Relaxed point defects in LiGa5S8 (C2)

Each is one defect in a periodic cell, named by the atoms that it adds and removes. Nearby atoms may have rearranged, and its site needn't be the most stable one. Unless it was free, the lattice is the bulk crystal's, which may come from another functional.

Ga in place of one S atom (Ga21Li4S31, charge +1), relaxed in r2SCAN+rVV10:
56
Lattice="-7.4279 0 -7.4765 7.5102 0 -7.5067 7.469 -10.3517 -0.0151" pbc="T T T"
Ga 5.553 -7.725 -13.213
S 3.675 -6.517 -13.181
Ga 1.808 -2.471 -13.152
S -0.095 -1.341 -13.077
Ga 3.845 -10.246 -11.283
S 9.456 -9.047 -11.315
Ga 3.726 -5.339 -11.302
Ga 7.403 -5.211 -11.3
S 5.531 -3.911 -11.345
S 1.926 -3.826 -11.276
S 5.737 -8.954 -11.23
Ga 0.094 -0.07 -11.242
Ga 9.496 -7.776 -9.359
Ga 2.009 -7.725 -9.406
S 0.03 -6.454 -9.377
S 3.869 -6.528 -9.432
S 7.516 -6.495 -9.377
S 0.173 -1.333 -9.412
S -3.654 -1.235 -9.371
Ga 5.814 -2.838 -9.264
Ga -1.691 -2.539 -9.345
S 3.921 -1.384 -9.338
S 9.191 -3.577 -7.702
S 1.858 -8.999 -7.56
S 13.061 -8.943 -7.617
Li 14.901 -10.306 -7.482
Ga 3.772 -10.151 -7.486
Ga 11.239 -10.243 -7.535
S 9.372 -9.016 -7.502
S 5.6 -8.886 -7.5
Ga 7.409 -5.082 -7.488
Li -3.764 -5.016 -7.501
Ga 0.015 -5.001 -7.514
S 1.895 -3.787 -7.534
Li -0.027 -0.004 -7.465
Li 3.672 -5.316 -7.438
S -1.817 -3.719 -7.45
S 5.527 -3.931 -7.327
S 0.039 -6.503 -5.678
Ga 1.748 -2.503 -5.722
S 7.537 -6.493 -5.619
S -3.705 -1.294 -5.644
S 3.758 -1.306 -5.627
Ga 5.562 -7.787 -5.54
S 3.65 -6.592 -5.457
S -0.108 -1.333 -5.496
S 9.431 -8.882 -3.944
Ga 7.452 -5.114 -3.776
S 5.55 -3.798 -3.822
Ga 3.783 -5.29 -3.658
S 1.763 -3.783 -3.69
Ga -3.612 -0.025 -3.689
S 5.776 -9.109 -3.623
Ga 0.337 -0.149 -3.614
Ga 0.631 -2.153 -2.11
S 3.819 -6.495 -1.819

Ga in place of one S atom (Ga21Li4S31, charge +3), loosely relaxed in r2SCAN+rVV10:
56
Lattice="-7.4279 0 -7.4765 7.5102 0 -7.5067 7.469 -10.3517 -0.0151" pbc="T T T"
Li 7.441 -10.33 -14.89
Ga 5.561 -7.739 -13.177
S 3.683 -6.535 -13.107
Ga 1.831 -2.498 -13.1
S -0.083 -1.396 -13.059
S 5.626 -3.854 -11.363
Ga 3.819 -10.274 -11.295
S 9.363 -9.02 -11.328
Ga 3.746 -5.332 -11.251
Ga 7.482 -5.229 -11.278
S 5.696 -8.987 -11.2
Ga 0.049 -5.124 -11.249
S 1.953 -3.83 -11.218
Ga 0.05 -0.11 -11.234
S 0.016 -6.455 -9.364
S 3.893 -6.522 -9.381
S 7.485 -6.514 -9.376
Ga 5.554 -2.771 -9.386
Ga -1.724 -2.637 -9.354
S 0.094 -1.367 -9.399
S -3.768 -1.281 -9.372
S 3.847 -1.278 -9.379
Ga 9.471 -7.794 -9.349
Ga 1.995 -7.671 -9.3
S 13.062 -8.935 -7.603
S 9.328 -3.711 -7.604
Ga 11.215 -10.172 -7.488
Ga 3.739 -10.144 -7.458
S 1.825 -9.023 -7.52
S 9.326 -9.004 -7.47
S 5.605 -8.943 -7.538
Li -3.671 -5.16 -7.498
Li 3.77 -5.152 -7.458
Ga 7.479 -5.099 -7.535
Ga 0.022 -5.006 -7.498
S 1.886 -3.756 -7.545
Li -0.034 -0.063 -7.465
S -1.827 -3.74 -7.423
S 5.715 -3.708 -7.418
Ga 5.518 -7.71 -5.67
S 0.044 -6.501 -5.658
S 7.517 -6.473 -5.657
Ga 1.802 -2.541 -5.696
S 3.615 -6.552 -5.561
S -3.69 -1.301 -5.642
S 3.759 -1.304 -5.634
S -0.153 -1.456 -5.47
Ga 7.552 -10.249 -3.988
Ga 3.756 -10.307 -3.787
S 9.365 -8.933 -3.835
S 5.555 -3.84 -3.846
S 5.672 -8.99 -3.66
Ga 3.804 -5.355 -3.696
S 1.868 -3.843 -3.692
S 3.831 -6.577 -1.867
Ga 1.208 -2.158 -1.919

Ga in place of one S atom (Ga21Li4S31, charge -1), loosely relaxed in r2SCAN+rVV10:
56
Lattice="-7.4279 0 -7.4765 7.5102 0 -7.5067 7.469 -10.3517 -0.0151" pbc="T T T"
Ga 5.754 -7.984 -13.192
S 3.877 -6.651 -13.105
Ga 1.884 -2.576 -13.118
S 0.012 -1.372 -13.056
S 9.315 -8.978 -11.284
Ga 3.91 -5.378 -11.293
Ga 0.095 -5.134 -11.275
S 5.714 -3.912 -11.309
Ga 11.231 -10.29 -11.247
S 5.64 -9.126 -11.155
S 2.039 -3.902 -11.225
Ga 0.033 -0.146 -11.196
S 0.063 -6.465 -9.456
Ga 1.991 -7.728 -9.393
S 3.88 -6.551 -9.394
Ga 5.743 -2.611 -9.409
S 0.179 -1.388 -9.371
S 3.734 -1.364 -9.433
Ga 9.476 -7.723 -9.289
Ga -1.691 -2.598 -9.282
S -3.689 -1.327 -9.268
S 7.537 -6.467 -9.238
S 13.017 -9.125 -7.651
S 1.993 -3.604 -7.61
Li 7.442 -10.341 -7.511
Ga 11.168 -10.311 -7.536
Ga 3.724 -10.171 -7.478
S 9.357 -9.003 -7.458
S 1.844 -8.915 -7.472
S 5.564 -8.909 -7.523
Ga 0.249 -5.052 -7.529
Li 3.778 -5.105 -7.527
Ga 7.535 -4.991 -7.482
S -1.707 -3.843 -7.455
S 9.422 -3.792 -7.512
S 5.68 -3.738 -7.467
Li 7.475 -0.055 -7.533
Li -3.605 -5.213 -7.446
Ga 0.174 -6.595 -5.698
S 7.458 -6.467 -5.655
Ga 5.455 -7.693 -5.65
S 3.573 -6.454 -5.576
Ga 1.803 -2.595 -5.628
S -0.08 -1.37 -5.596
S -3.691 -1.266 -5.612
S 3.76 -1.335 -5.61
S 9.32 -9.035 -3.838
S 5.624 -3.81 -3.81
Ga -0.01 -0.111 -3.773
S 5.622 -8.986 -3.715
Ga 0.207 -5.24 -3.711
Ga 3.752 -5.21 -3.709
Ga 3.715 -0.038 -3.714
S 2 -3.71 -3.591
S 3.857 -6.544 -1.919
S 0.091 -1.37 -1.944

Ga in place of one S atom (Ga21Li4S31, charge -3), loosely relaxed in r2SCAN+rVV10:
56
Lattice="-7.4279 0 -7.4765 7.5102 0 -7.5067 7.469 -10.3517 -0.0151" pbc="T T T"
Li 3.829 -5.191 -14.949
Ga 5.814 -7.463 -13.208
S 3.662 -6.584 -13.058
Ga 1.815 -2.57 -13.126
S -0.029 -1.32 -13.095
S 9.367 -9.039 -11.295
Ga 3.787 -5.281 -11.28
S 5.541 -3.81 -11.296
Ga 3.815 -10.327 -11.223
S 5.645 -9.028 -11.202
S 1.914 -3.84 -11.194
Ga -0.026 -0.083 -11.233
Ga 3.776 -0.011 -11.182
Ga 1.96 -7.709 -9.389
Ga 9.409 -7.684 -9.351
S 0.042 -6.469 -9.384
S 3.838 -6.52 -9.404
S 7.504 -6.432 -9.362
Ga 5.692 -2.651 -9.361
S 0.145 -1.37 -9.426
Ga -1.7 -2.627 -9.321
S 3.736 -1.356 -9.324
S -3.673 -1.34 -9.333
Li 14.858 -10.31 -7.557
S 12.997 -8.939 -7.58
S 1.878 -3.667 -7.564
Ga 3.786 -10.243 -7.51
Ga 11.206 -10.179 -7.509
S 1.91 -9.021 -7.535
S 5.614 -8.959 -7.528
S 9.319 -8.972 -7.511
Li 3.711 -5.113 -7.517
Ga 7.516 -5.068 -7.543
S -1.803 -3.802 -7.471
S 9.359 -3.777 -7.521
Li 0.005 -0.043 -7.502
S 5.662 -3.804 -7.44
Ga 0.092 -5.157 -7.137
Ga 0.764 -7.083 -5.718
S 7.535 -6.489 -5.657
Ga 5.585 -7.756 -5.635
S 3.747 -6.51 -5.596
Ga 1.848 -2.604 -5.625
S -0.048 -1.378 -5.568
S -3.72 -1.298 -5.608
S 3.764 -1.273 -5.63
Ga -0.002 -5.363 -4.182
S 9.307 -9.05 -3.82
Ga 7.476 -5.192 -3.758
S 5.6 -3.847 -3.835
S 5.648 -9.049 -3.699
Ga 3.706 -5.228 -3.744
S 1.966 -3.764 -3.662
Ga 0.017 -0.155 -3.726
S 3.815 -6.535 -1.935
S 0.045 -1.394 -1.884

Ga in place of one S atom (Ga21Li4S31, charge +2, atomic moments summing to 0.6 μB), relaxed in r2SCAN+rVV10:
56
Lattice="-7.4279 0 -7.4765 7.5102 0 -7.5067 7.469 -10.3517 -0.0151" pbc="T T T"
Li 7.436 -10.311 -14.904
Ga 5.553 -7.723 -13.188
S 3.682 -6.505 -13.125
Ga 1.812 -2.479 -13.134
S -0.101 -1.374 -13.063
Ga 3.818 -10.254 -11.291
S 9.416 -9.049 -11.318
Ga 3.75 -5.313 -11.252
Ga 7.44 -5.23 -11.292
Ga 0.039 -5.114 -11.252
S 5.599 -3.878 -11.342
S 1.938 -3.817 -11.252
S 5.709 -8.972 -11.214
Ga 0.065 -0.092 -11.235
Ga 9.486 -7.796 -9.355
Ga 2 -7.698 -9.364
S 0.021 -6.452 -9.377
S 3.879 -6.523 -9.395
S 7.508 -6.516 -9.379
Ga -1.736 -2.591 -9.352
S -3.756 -1.266 -9.378
S 0.101 -1.342 -9.395
S 3.939 -1.347 -9.352
Ga 5.82 -2.749 -9.322
S 9.24 -3.624 -7.68
S 1.823 -9.017 -7.554
S 13.054 -8.923 -7.606
Ga 11.233 -10.211 -7.523
Ga 3.739 -10.149 -7.473
S 9.352 -9.017 -7.486
S 5.59 -8.919 -7.523
Li -3.736 -5.085 -7.497
Ga 7.437 -5.101 -7.512
Ga 0.012 -4.997 -7.513
S 1.887 -3.768 -7.549
Li 3.725 -5.22 -7.449
S 5.624 -3.826 -7.378
S -1.836 -3.731 -7.436
Li -0.037 -0.028 -7.449
S 0.042 -6.499 -5.675
Ga 1.773 -2.514 -5.724
Ga 5.551 -7.768 -5.597
S 7.531 -6.486 -5.636
S -3.705 -1.298 -5.645
S 3.757 -1.3 -5.634
S 3.645 -6.58 -5.51
S -0.136 -1.401 -5.484
S 9.392 -8.895 -3.905
S 5.546 -3.82 -3.838
Ga 3.803 -5.335 -3.674
S 1.812 -3.812 -3.703
Ga 0.224 -0.077 -3.737
Ga -3.652 -0.004 -3.717
S 5.742 -9.075 -3.637
Ga 0.931 -2.146 -2.064
S 3.823 -6.538 -1.836

Ga in place of one S atom (Ga21Li4S31, charge -2, atomic moments summing to 0.6 μB), loosely relaxed in r2SCAN+rVV10:
56
Lattice="-7.4279 0 -7.4765 7.5102 0 -7.5067 7.469 -10.3517 -0.0151" pbc="T T T"
Ga 5.723 -7.787 -13.202
S 3.737 -6.623 -13.082
Ga 1.866 -2.565 -13.117
S 0.001 -1.344 -13.075
S 9.338 -8.974 -11.322
Ga 3.865 -5.33 -11.291
Ga 0.09 -5.158 -11.26
S 5.653 -3.866 -11.301
Ga 11.24 -10.307 -11.222
S 5.627 -9.079 -11.181
S 1.994 -3.867 -11.204
Ga 0.011 -0.095 -11.224
Ga -3.69 -0.022 -11.191
Ga 1.99 -7.727 -9.384
S 0.071 -6.466 -9.428
S 3.869 -6.532 -9.401
Ga 5.72 -2.625 -9.383
S 0.174 -1.367 -9.409
S 3.731 -1.369 -9.386
Ga 9.45 -7.71 -9.328
S 7.531 -6.442 -9.274
Ga -1.679 -2.612 -9.301
S -3.671 -1.345 -9.294
S 12.996 -9.057 -7.624
S 1.963 -3.625 -7.595
Li 14.921 -10.35 -7.547
Ga 11.177 -10.273 -7.529
Ga 3.76 -10.201 -7.495
S 1.894 -8.951 -7.484
S 9.339 -8.999 -7.495
S 5.6 -8.932 -7.524
Li 3.762 -5.115 -7.513
Ga 7.543 -5.017 -7.491
S -1.724 -3.829 -7.463
S 9.409 -3.778 -7.512
Li -0.013 -0.022 -7.498
Li -3.622 -5.2 -7.437
Ga 0.213 -5.104 -7.385
S 5.683 -3.768 -7.45
Ga 0.385 -6.796 -5.683
S 7.522 -6.481 -5.653
Ga 5.533 -7.716 -5.642
S 3.666 -6.492 -5.579
Ga 1.824 -2.604 -5.625
S -0.061 -1.379 -5.58
S -3.695 -1.278 -5.607
S 3.761 -1.313 -5.614
Ga 0.142 -5.272 -3.855
S 9.313 -9.054 -3.822
S 5.628 -3.827 -3.824
S 5.648 -9.006 -3.703
Ga 3.751 -5.227 -3.726
Ga -0.001 -0.135 -3.747
S 1.997 -3.737 -3.616
S 3.84 -6.537 -1.917
S 0.074 -1.382 -1.909

Ga in place of one Li atom (Ga21Li3S32, charge +2), relaxed in r2SCAN+rVV10:
56
Lattice="-7.4279 0 -7.4765 7.5102 0 -7.5067 7.469 -10.3517 -0.0151" pbc="T T T"
Ga 1.901 -2.649 -13.169
Ga 5.622 -7.699 -13.101
S 3.717 -6.566 -13.105
S -0.007 -1.335 -13.125
S 9.38 -9.014 -11.329
S 5.643 -3.857 -11.296
Ga 3.792 -10.327 -11.245
S 5.691 -9.01 -11.196
Ga 3.797 -5.328 -11.247
S 1.949 -3.861 -11.205
Ga 0.068 -0.06 -11.203
Ga 1.97 -7.703 -9.392
Ga 9.507 -7.749 -9.354
S 3.874 -6.57 -9.39
S 7.515 -6.522 -9.365
Ga -1.714 -2.603 -9.356
S 0.169 -1.399 -9.45
S -3.698 -1.329 -9.359
S 3.775 -1.346 -9.367
S 0.013 -6.482 -9.346
Ga 5.694 -2.657 -9.324
S 13.141 -8.993 -7.559
S 9.355 -3.785 -7.597
Ga 3.813 -10.289 -7.501
Ga 11.208 -10.291 -7.515
S 1.878 -8.997 -7.458
S 5.593 -8.966 -7.548
S 9.426 -8.972 -7.471
Li 3.763 -5.175 -7.491
Ga 7.513 -5.067 -7.51
Ga 0.044 -4.991 -7.492
S 1.898 -3.752 -7.537
Li 0.039 -0.029 -7.497
Ga 7.509 -0.01 -7.509
S -1.817 -3.762 -7.448
S 5.664 -3.797 -7.42
Ga 5.514 -7.745 -5.663
S 3.636 -6.56 -5.598
S 0.071 -6.476 -5.633
S 7.506 -6.514 -5.645
Ga 1.8 -2.594 -5.628
S -3.69 -1.34 -5.614
S 3.789 -1.326 -5.621
S -0.086 -1.396 -5.536
Ga 3.754 -10.34 -3.753
S 9.325 -9.003 -3.828
Ga 3.757 -5.317 -3.754
Ga 7.465 -5.167 -3.777
S 5.587 -3.845 -3.847
Ga 0.015 -0.06 -3.782
S 5.64 -9.016 -3.694
Ga 0.042 -5.167 -3.725
S 1.923 -3.849 -3.67
S 3.878 -6.568 -1.914
S 0.087 -1.337 -1.861
Li 3.743 -5.178 -0.03

Li in place of one Ga atom (Ga39Li9S64, charge -2), relaxed in r2SCAN+rVV10:
112
Lattice="-7.4279 10.3517 -7.4765 -7.4279 -10.3517 -7.4765 -7.5102 10.3517 7.5067" pbc="T T T"
Ga -11.155 0.051 -11.197
S -13.04 1.353 -11.217
Ga -11.198 5.098 -11.206
S -11.03 3.79 -9.394
Ga -16.693 7.686 -9.375
S -11.141 -1.311 -9.333
S -14.904 3.826 -9.261
Ga -12.968 2.683 -9.246
Li -7.432 -10.337 -7.469
Li -14.891 0.014 -7.465
Ga -11.159 0.138 -7.458
S -9.29 1.372 -7.488
Li -18.6 5.169 -7.451
Li -11.154 5.16 -7.496
Ga -14.891 5.268 -7.531
S -13.036 6.55 -7.487
Li -14.912 10.323 -7.468
Ga -7.434 -5.084 -7.406
S -9.288 -3.798 -7.449
S -12.995 1.378 -7.408
S -16.726 6.566 -7.425
S -9.276 6.574 -7.447
Ga -9.357 -7.669 -5.689
S -7.421 -6.525 -5.675
Ga -5.632 -2.668 -5.561
S -7.489 -1.397 -5.578
S -11.16 -1.318 -5.601
Ga -9.405 2.581 -5.611
S -11.266 3.806 -5.569
S -14.9 3.863 -5.588
S -7.438 3.869 -5.611
Ga -13.15 7.753 -5.62
Ga -5.674 7.79 -5.626
S -15.016 8.971 -5.55
S -11.186 9.039 -5.604
S -7.545 8.991 -5.561
S -18.648 9.054 -5.575
S -9.439 -3.786 -3.832
S -13.076 1.325 -3.769
S -5.614 1.305 -3.789
S -16.812 6.498 -3.774
S -9.349 6.506 -3.782
S -13.088 11.686 -3.781
Li -7.45 -5.122 -3.732
Ga -7.448 -0.183 -3.73
Ga -11.186 0.001 -3.704
S -9.281 1.307 -3.667
Ga -11.19 5.043 -3.723
Ga -14.916 5.175 -3.716
Ga -7.447 5.205 -3.731
S -13.021 6.5 -3.652
S -5.547 6.509 -3.674
Ga -14.917 10.221 -3.714
Ga -7.449 10.265 -3.73
Ga -11.166 10.402 -3.741
S -9.283 11.707 -3.715
Ga -11.127 15.45 -3.73
S -5.457 -3.785 -3.626
S -16.744 11.688 -3.644
S -7.408 -1.394 -1.881
S -3.738 -1.316 -1.86
S -11.088 3.795 -1.887
S -3.631 3.808 -1.891
S -14.818 8.972 -1.878
S -7.351 8.992 -1.897
S -11.188 9.055 -1.856
S -11.088 14.172 -1.889
S -11.214 -1.298 -1.812
Ga -12.979 2.607 -1.818
Ga -5.493 2.584 -1.849
S -14.937 3.865 -1.842
S -7.461 3.87 -1.85
Ga -16.686 7.756 -1.81
Ga -9.223 7.792 -1.833
Ga -12.943 12.969 -1.832
S -14.929 14.216 -1.838
S -1.901 1.377 -0.05
Ga -3.737 0.139 -0.002
Ga -11.209 0.157 0.017
S -9.344 1.392 0.005
S -5.605 1.375 0.028
Li -11.234 5.169 0.023
Li -3.74 5.161 0.039
Ga -7.471 5.324 0.027
S -13.108 6.564 -0.004
S -9.333 6.561 0.037
S -5.62 6.572 -0.013
Li -14.92 10.322 0.041
Ga -11.199 10.508 0.03
S -13.062 11.746 0.043
S -9.35 11.756 -0.022
Ga -14.937 15.676 0.019
S -13.074 16.91 0.01
S -13.056 1.408 0.07
Ga -9.464 2.615 1.88
S -11.319 3.819 1.937
S -3.867 3.79 1.936
S -7.479 3.864 1.884
Ga -5.71 7.778 1.879
S -7.581 8.992 1.915
S -11.193 9.051 1.858
Ga -9.429 12.956 1.865
S -11.318 14.145 1.935
S -9.373 6.502 3.712
Ga -11.219 10.352 3.749
Ga -7.489 5.218 3.761
S -5.606 6.505 3.816
Ga -7.49 10.228 3.762
S -9.33 11.679 3.819
Ga -11.217 15.396 3.769
Ga -9.269 7.78 5.644
S -7.398 8.994 5.609
